Relaxed surfaces of Ge2Na2O5 (P21/c)

Miller indices refer to the conventional cell with roughly a = 8.4 Å, b = 5.0 Å, c = 12.6 Å, beta = 103.5°. A slab's termination, or an adsorbate's site, needn't be the most stable one. Unless it was free, the lattice is the bulk crystal's, which may come from another functional.

A (001) slab (8 Ge, 8 Na and 20 O atoms), relaxed in r2SCAN:
36
Lattice="4.929 0 0 0 8.387 0 0 0 26.4647" pbc="T T F"
Na 3.884 0.069 7.537
O 1.299 0.294 7.752
Na 1.21 6.397 7.974
O 3.823 6.327 8.313
Ge 1.599 1.125 9.212
O 1.25 2.845 9.165
O 3.35 0.972 9.549
Ge 3.463 5.792 9.891
O 1.713 5.449 9.971
Ge 0.989 3.931 10.534
O 4.172 4.296 10.507
O 0.887 0.436 10.68
Ge 4.077 0.307 11.023
O 3.729 6.965 11.191
O 1.352 3.449 12.129
O 3.736 1.032 12.519
Na 3.676 3.321 12.641
Na 1.394 1.208 12.892
Na 3.535 7.179 13.573
Na 1.253 5.066 13.824
O 1.193 7.355 13.945
O 3.577 4.937 14.335
O 1.2 1.422 15.274
Ge 0.852 8.08 15.442
O 4.042 7.951 15.785
Ge 3.94 4.456 15.931
O 0.757 4.091 15.958
O 3.216 2.938 16.493
Ge 1.466 2.595 16.574
O 1.579 7.415 16.915
O 3.679 5.542 17.299
Ge 3.33 7.262 17.253
O 1.106 2.06 18.152
Na 3.719 1.99 18.491
O 3.63 8.093 18.713
Na 1.045 8.317 18.928
